Tetragonal K5NaO2Po from first principles

K5NaO2Po was modelled from K5AgO2Po (P4/mmm; itself a constructed crystal) by replacing Ag by Na.

The geometry is from r2SCAN (our DFT code, 600 eV cutoff) under symmetry constraints. Single-point runs followed with the hybrid HSE06 (VASP). Values from PBEsol (our DFT code) and the machine-learned potential PET-MAD-S 1.6 follow a separate relaxation.

Computing times, on virtual CPUs of a shared AMD EPYC server
Method | k-points | One run
r2SCAN (our DFT code) | 5×5×3 | 56 s on 1 CPU
PBEsol (our DFT code) | 5×5×3 | 42 s on 1 CPU
r2SCAN+D3(BJ)-ATM (our DFT code) | 5×5×3 | 58 s on 2 CPUs
HSE06 (VASP) | 3×3×2 | not given
DD-RSH-CAM (VASP) | 3×3×2 | not given
PET-MAD-S 1.6 | n/a | under 1 s on 1 CPU
One run is the wall time to compute the 9-atom cell from scratch, at fixed geometry with those k-points, plus any analysis of its bands, orbitals and charges, which differs between methods. One run of DD-RSH-CAM (VASP) leaves out the run for its permittivity.

Spin-orbit coupling splits the 6p bands of Po by 2 eV or more, so the gaps, masses and densities of states of a method without it are rough.

The crystal is tetragonal (P4/mmm). Its primitive cell in extended XYZ format, in Å:
9
Lattice="5.3247 0 0 0 5.3247 0 0 0 10.1668" pbc="T T T"
O 0 0 2.913
O 0 0 7.254
K 0 0 0
K 0 2.662 2.445
K 0 2.662 7.721
K 2.662 0 2.445
K 2.662 0 7.721
Na 0 0 5.083
Po 2.662 2.662 0

Property | r2SCAN | HSE06 | PBEsol | PET-MAD-S 1.6
Band gap (eV) | 0.95 | 1.65 | 0.72 | n/a
Formation energy (eV/atom) | −1.128 | n/a | −0.998 | n/a
Volume per atom (Å³) | 32.03 | n/a | 31.36 | 31.55
Bulk modulus (GPa) | n/a | n/a | 20 | 20
Harmonic-mean electron mass (m_e) | 0.403 | n/a | 0.322 | n/a
Shear modulus (GPa) | n/a | n/a | 8 | 9
Debye temperature from elasticity (K) | n/a | n/a | 186 | 197
Highest TO phonon at Γ (cm⁻¹) | 423 | n/a | 410 | 432

In r2SCAN the gap is nearly direct; the valence edge is mainly O p. The hybrid DD-RSH-CAM in the program VASP disagrees on the band gap, giving 2.60 eV. LMBJ in the program VASP has no result, as it failed a test of convergence.

At 0 K, r2SCAN finds no imaginary vibration at the zone centre.